Relaxed structures: P63/mmc Ti(10-10) on Im-3m Cr(100)

2 cells of Ti(10-10) on 3 of Cr(100), with [1-210] along [010]; the film is strained by +0.7% and −4.6% in the plane and +2.2% along its normal. The learned potential PET-MAD placed the film on the substrate, for up to three pairs of terminations. DFT then relaxed up to 6 Å on each side of the interface, with the rest of the substrate held and the rest of the film rigid, and the same atoms of each slab alone.

The strained slab of P63/mmc Ti(10-10) alone (Ti20), relaxed in r2SCAN+rVV10:
20
Lattice="2.9508 0 0 0 8.8523 0 0 0 24" pbc="T T F"
Ti 1.398 2.204 6.396
Ti 1.399 6.629 6.396
Ti 2.907 4.418 7.294
Ti 2.907 8.844 7.294
Ti 2.779 2.207 8.945
Ti 2.78 6.633 8.945
Ti 1.318 4.421 9.867
Ti 1.317 8.848 9.867
Ti 1.309 2.208 11.52
Ti 1.309 6.634 11.52
Ti 2.787 4.421 12.461
Ti 2.787 8.848 12.461
Ti 2.777 2.211 14.092
Ti 2.777 6.637 14.092
Ti 1.301 4.422 15.019
Ti 1.301 8.848 15.019
Ti 1.288 2.204 16.598
Ti 1.288 6.63 16.598
Ti 2.763 4.417 17.496
Ti 2.763 8.843 17.496
